Relaxed structures: Ca2Rh2Zn

Films of Ca2Rh2Zn were cut with (010) or (100) faces. Each has the bulk's composition, and bare surfaces. Indices refer to the conventional cell of the ordered crystal (C2/c). The in-plane lattice was held at the bulk's, and all atoms relaxed.

Ca2Rh2Zn (C2/c), relaxed in PBEsol:
{"group": "C2/c", "cell": {"a": 9.672, "b": 5.509, "c": 7.665, "beta": 103.48}, "sites": [["Ca", "8f", 0.148, 0.1406, 0.1473], ["Rh", "8f", 0.1328, 0.3585, 0.5068], ["Zn", "4e", 0, 0.3823, 0.75]]}

The (100) surface of Ca2Rh2Zn (C2/c), 14.1 Å film, relaxed in r2SCAN:
30
Lattice="5.558 0 0 0 7.6839 0 0 0 25.1908" pbc="T T F"
Ca 1.908 1.92 6.402
Ca 3.65 5.762 6.402
Rh 4.719 2.958 6.783
Rh 0.839 6.8 6.783
Zn 4.839 0.759 7.849
Zn 0.719 4.601 7.849
Rh 0.759 2.434 9.081
Rh 4.8 6.276 9.081
Ca 3.521 3.514 9.241
Ca 2.037 7.356 9.241
Ca 4.78 0.782 11.201
Ca 0.779 4.624 11.201
Rh 1.98 1.823 11.303
Rh 3.578 5.665 11.303
Zn 3.383 3.503 12.595
Zn 2.175 7.345 12.595
Rh 3.578 1.341 13.888
Rh 1.98 5.183 13.888
Ca 0.779 2.382 13.99
Ca 4.78 6.224 13.99
Ca 3.521 3.492 15.949
Ca 2.037 7.334 15.949
Rh 4.8 0.73 16.11
Rh 0.759 4.572 16.11
Zn 0.719 2.405 17.342
Zn 4.839 6.247 17.342
Rh 0.839 0.207 18.408
Rh 4.719 4.049 18.408
Ca 3.65 1.244 18.789
Ca 1.908 5.086 18.789

The (100) surface of Ca2Rh2Zn (C2/c), 14.1 Å film, relaxed in PBEsol:
30
Lattice="5.5088 0 0 0 7.6652 0 0 0 25.1908" pbc="T T F"
Ca 1.889 1.902 6.473
Ca 3.62 5.735 6.473
Rh 4.67 2.964 6.863
Rh 0.839 6.796 6.863
Zn 4.762 0.754 7.9
Zn 0.747 4.587 7.9
Rh 0.752 2.416 9.114
Rh 4.756 6.248 9.114
Ca 3.492 3.503 9.293
Ca 2.017 7.336 9.293
Ca 4.737 0.773 11.214
Ca 0.771 4.606 11.214
Rh 1.963 1.824 11.324
Rh 3.546 5.656 11.324
Zn 3.38 3.495 12.595
Zn 2.129 7.327 12.595
Rh 3.546 1.333 13.867
Rh 1.963 5.165 13.867
Ca 0.771 2.383 13.976
Ca 4.737 6.216 13.976
Ca 3.492 3.486 15.898
Ca 2.017 7.319 15.898
Rh 4.756 0.741 16.077
Rh 0.752 4.573 16.077
Zn 0.747 2.402 17.29
Zn 4.762 6.235 17.29
Rh 0.839 0.193 18.328
Rh 4.67 4.025 18.328
Ca 3.62 1.254 18.718
Ca 1.889 5.087 18.718
